Relaxed structures: Imma Zn2SnO4(001) [spinel (100)] on P42/mnm GeO2(110)

1 cell of Zn2SnO4(001) on 2 of GeO2(110), with [100] along [001]; the film is strained by −0.2% and −3.9% in the plane and +2.5% along its normal. The learned potential PET-MAD placed the film on the substrate, for up to three pairs of terminations. DFT then relaxed up to 6 Å on each side of the interface, with the rest of the substrate held and the rest of the film rigid, and the same atoms of each slab alone.

The strained slab of Imma Zn2SnO4(001) [spinel (100)] alone (48 O, 12 Sn and 24 Zn atoms), relaxed in r2SCAN+rVV10:
84
Lattice="5.7505 0 0 0 6.2219 0 0 0 38.4" pbc="T T F"
Zn 3.703 0.834 6.78
O 2.128 5.999 6.787
O 1.601 2.801 6.972
Zn 0.152 3.924 7.127
Zn 2.859 4.216 7.234
O 4.397 2.518 7.323
O 4.696 5.388 7.343
Zn 1.422 1.127 7.98
O 3.13 0.908 9.377
O 0.114 0.958 9.412
Sn 4.444 2.495 9.395
O 0.117 4.003 9.404
O 3.106 4.082 9.377
Sn 4.54 5.583 9.41
Zn 1.613 4.045 10.704
O 4.466 2.405 11.437
O 4.505 5.691 11.443
Zn 3.04 0.921 11.582
Zn 0.164 0.953 11.626
O 1.612 2.4 11.782
O 1.613 5.69 11.782
Zn 4.499 4.045 12.529
O 0.243 0.934 13.797
O 3.005 0.934 13.797
Sn 1.624 2.49 13.821
O 0.244 4.045 13.846
O 3.005 4.045 13.846
Sn 1.624 5.601 13.822
Zn 4.499 0.934 15.114
O 1.625 2.574 15.868
O 1.625 5.516 15.867
Zn 0.188 4.045 16.041
Zn 3.063 4.045 16.039
O 4.5 2.573 16.212
O 4.5 5.517 16.213
Zn 1.624 0.934 16.966
O 0.13 4.045 18.235
O 3.119 4.045 18.235
O 0.129 0.934 18.284
O 3.119 0.934 18.284
Sn 4.499 2.49 18.259
Sn 4.499 5.601 18.258
Zn 1.624 4.045 19.552
O 4.5 2.405 20.305
O 4.5 5.685 20.306
Zn 0.188 0.934 20.477
Zn 3.063 0.934 20.479
O 1.625 5.684 20.65
O 1.624 2.406 20.65
Zn 4.499 4.045 21.404
O 0.243 0.934 22.672
O 3.005 0.934 22.672
Sn 1.624 2.49 22.696
O 0.244 4.045 22.721
O 3.005 4.045 22.721
Sn 1.624 5.601 22.697
Zn 4.499 0.934 23.989
O 1.625 2.574 24.743
O 1.625 5.516 24.743
Zn 0.188 4.045 24.916
Zn 3.063 4.045 24.914
O 4.5 2.573 25.087
O 4.5 5.517 25.088
Zn 1.624 0.934 25.841
Sn 4.5 2.488 27.134
O 0.122 4.044 27.074
O 3.125 4.043 27.073
Sn 4.499 5.599 27.134
O 0.123 0.933 27.158
O 3.124 0.932 27.16
Zn 1.624 4.044 28.357
O 4.496 2.424 29.191
O 4.495 5.662 29.191
Zn 0.158 0.932 29.362
Zn 3.08 0.933 29.357
O 1.619 2.405 29.408
O 1.621 5.684 29.407
Zn 4.499 4.042 30.361
Sn 1.623 2.489 31.42
Sn 1.622 5.598 31.421
O 0.303 0.932 31.545
O 2.94 0.932 31.543
O 0.298 4.043 31.637
O 2.946 4.044 31.633

The interface (24 Ge, 96 O, 12 Sn and 24 Zn atoms), relaxed in r2SCAN+rVV10:
156
Lattice="5.7505 0 0 0 6.2219 0 0 0 60.48" pbc="T T F"
O 2.872 0.003 7.755
O 5.748 0.003 7.755
O 1.436 4.259 8.844
O 4.311 4.259 8.844
Ge 1.435 6.22 8.829
Ge 4.31 6.22 8.829
O 1.437 1.957 8.853
O 4.312 1.957 8.853
Ge 2.874 3.109 9.139
Ge 5.749 3.109 9.139
O 0 6.217 10.195
O 2.876 6.217 10.195
O 2.875 3.111 10.936
O 5.75 3.111 10.936
O 1.437 1.223 12.12
O 4.312 1.223 12.12
O 1.438 4.997 12.125
O 4.313 4.997 12.125
Ge 0 6.221 12.067
Ge 2.875 6.221 12.067
Ge 1.437 3.11 12.176
Ge 4.313 3.11 12.176
O 0 3.111 13.332
O 2.875 3.111 13.332
O 0 0 14.023
O 2.875 0 14.023
Ge 1.438 0 15.233
Ge 4.313 0 15.233
O 1.438 1.901 15.233
O 4.313 1.901 15.233
Ge 0 3.111 15.233
Ge 2.875 3.111 15.233
O 1.438 4.321 15.233
O 4.313 4.321 15.233
O 0 0 16.443
O 2.875 0 16.443
O 0 3.111 17.134
O 2.875 3.111 17.134
Ge 0 0 18.344
Ge 2.875 0 18.344
O 1.438 1.21 18.344
O 4.313 1.21 18.344
Ge 1.438 3.111 18.344
Ge 4.313 3.111 18.344
O 1.438 5.012 18.344
O 4.313 5.012 18.344
O 0 3.111 19.554
O 2.875 3.111 19.554
O 0 0 20.245
O 2.875 0 20.245
Ge 1.439 0 21.411
Ge 4.311 0 21.411
O 1.434 1.89 21.461
O 4.316 1.89 21.462
Ge 0 3.112 21.512
Ge 2.875 3.112 21.497
O 1.434 4.332 21.455
O 4.317 4.332 21.456
O 0 6.219 22.636
O 2.875 6.218 22.653
O 2.874 3.122 23.358
O 5.75 3.122 23.41
Ge 5.75 0.007 24.432
Ge 2.874 0.005 24.473
O 1.431 1.169 24.686
O 4.317 1.169 24.685
Ge 1.46 3.115 24.721
Ge 4.287 3.115 24.72
O 1.429 5.066 24.709
O 4.319 5.066 24.709
O 2.874 3.109 25.797
O 5.749 3.1 25.823
O 1.317 1.425 28.017
O 4.422 1.425 28.016
Sn 5.745 3.005 28.012
O 1.326 4.59 27.966
O 4.413 4.59 27.965
Sn 5.745 6.108 28.226
Zn 2.869 4.595 29.215
O 5.744 2.951 30.073
O 5.744 0.014 30.217
Zn 1.456 1.508 30.186
Zn 4.281 1.508 30.185
O 2.869 0.008 30.376
O 2.869 2.98 30.384
Zn 5.744 4.547 31.2
O 1.494 1.489 32.409
O 4.244 1.489 32.409
Sn 2.869 3.037 32.433
Sn 2.869 6.153 32.42
O 1.497 4.591 32.485
O 4.241 4.591 32.485
Zn 5.744 1.485 33.719
O 2.87 3.125 34.473
O 2.869 6.067 34.472
Zn 1.432 4.596 34.646
Zn 4.308 4.596 34.644
O 5.745 3.124 34.817
O 5.744 6.067 34.818
Zn 2.869 1.485 35.571
O 1.374 4.596 36.84
O 4.363 4.596 36.84
O 1.374 1.485 36.889
O 4.364 1.485 36.889
Sn 5.744 3.041 36.864
Sn 5.744 6.151 36.863
Zn 2.869 4.596 38.157
O 5.745 0.013 38.91
O 5.745 2.956 38.91
Zn 1.433 1.484 39.082
Zn 4.308 1.484 39.084
O 2.87 0.013 39.255
O 2.869 2.957 39.255
Zn 5.744 4.596 40.009
O 1.488 1.485 41.277
O 4.25 1.485 41.277
Sn 2.869 3.04 41.301
O 1.488 4.596 41.326
O 4.249 4.596 41.326
Sn 2.869 6.152 41.302
Zn 5.744 1.485 42.594
O 2.87 3.125 43.348
O 2.869 6.067 43.347
Zn 1.432 4.596 43.521
Zn 4.308 4.596 43.519
O 5.745 3.124 43.692
O 5.744 6.067 43.693
Zn 2.869 1.485 44.446
Sn 5.744 3.041 45.739
O 1.374 4.596 45.715
O 4.363 4.596 45.715
Sn 5.744 6.151 45.738
O 1.374 1.485 45.764
O 4.364 1.485 45.764
Zn 2.869 4.596 47.032
O 5.745 0.013 47.785
O 5.745 2.956 47.785
Zn 1.433 1.484 47.957
Zn 4.308 1.484 47.959
O 2.869 0.022 48.105
O 2.868 2.949 48.105
Zn 5.744 4.595 48.863
Sn 2.869 3.057 50.145
Sn 2.87 6.132 50.145
O 1.518 1.483 50.197
O 4.22 1.484 50.19
O 1.497 4.594 50.159
O 4.24 4.595 50.16
Zn 5.735 1.484 51.62
O 2.865 3.232 52.258
O 2.865 5.958 52.26
Zn 1.264 4.596 52.361
Zn 4.467 4.596 52.371
O 5.742 3.137 52.552
O 5.742 6.056 52.553
Zn 2.833 1.484 52.742

The strained slab of Imma Zn2SnO4(001) [spinel (100)] alone (48 O, 12 Sn and 24 Zn atoms), relaxed in r2SCAN+rVV10:
84
Lattice="5.7505 0 0 0 6.2219 0 0 0 38.4" pbc="T T F"
O 1.319 4.596 6.798
O 4.416 4.597 6.798
O 1.311 1.486 6.871
O 4.424 1.486 6.87
Sn 5.743 3.042 6.999
Sn 5.743 6.151 6.999
Zn 2.868 4.597 8.082
O 5.743 0.011 9.007
O 5.743 2.961 9.007
Zn 1.453 1.486 9.075
Zn 4.28 1.486 9.073
O 2.867 2.977 9.243
O 2.867 6.216 9.243
Zn 5.744 4.597 10.077
O 1.494 1.486 11.266
O 4.244 1.486 11.266
Sn 2.869 3.041 11.299
O 1.498 4.597 11.347
O 4.24 4.597 11.347
Sn 2.869 6.154 11.298
Zn 5.745 1.487 12.586
O 2.87 3.127 13.34
O 2.87 6.069 13.34
Zn 1.433 4.598 13.514
Zn 4.308 4.598 13.511
O 5.745 3.126 13.685
O 5.745 6.07 13.685
Zn 2.869 1.487 14.439
Sn 5.744 3.043 15.732
O 1.375 4.598 15.707
O 4.364 4.598 15.707
Sn 5.744 6.153 15.731
O 1.375 1.487 15.756
O 4.364 1.487 15.756
Zn 2.869 4.598 17.024
O 5.745 0.016 17.778
O 5.745 2.958 17.777
Zn 1.433 1.487 17.949
Zn 4.308 1.487 17.951
O 2.87 0.015 18.122
O 2.87 2.959 18.122
Zn 5.745 4.598 18.876
O 1.489 1.487 20.144
O 4.25 1.487 20.144
Sn 2.869 3.042 20.168
O 1.489 4.598 20.193
O 4.25 4.598 20.194
Sn 2.869 6.154 20.169
Zn 5.745 1.487 21.461
O 2.87 3.127 22.215
O 2.87 6.069 22.215
Zn 1.433 4.598 22.389
Zn 4.308 4.598 22.387
O 5.745 3.126 22.56
O 5.745 6.07 22.56
Zn 2.869 1.487 23.314
O 1.375 1.487 24.631
O 4.364 1.487 24.631
Sn 5.744 3.043 24.607
O 1.375 4.598 24.582
O 4.364 4.598 24.582
Sn 5.744 6.153 24.606
Zn 2.869 4.598 25.899
O 5.745 0.016 26.653
O 5.745 2.958 26.652
Zn 1.433 1.487 26.824
Zn 4.308 1.487 26.826
O 2.869 0.024 26.972
O 2.869 2.951 26.972
Zn 5.745 4.597 27.73
Sn 2.87 3.059 29.012
O 1.498 4.596 29.027
O 4.241 4.597 29.027
Sn 2.87 6.135 29.012
O 1.519 1.485 29.064
O 4.221 1.486 29.058
Zn 5.735 1.487 30.487
O 2.865 3.235 31.126
O 2.866 5.96 31.127
Zn 1.265 4.598 31.228
Zn 4.467 4.598 31.238
O 5.742 3.139 31.42
O 5.742 6.058 31.42
Zn 2.833 1.486 31.609
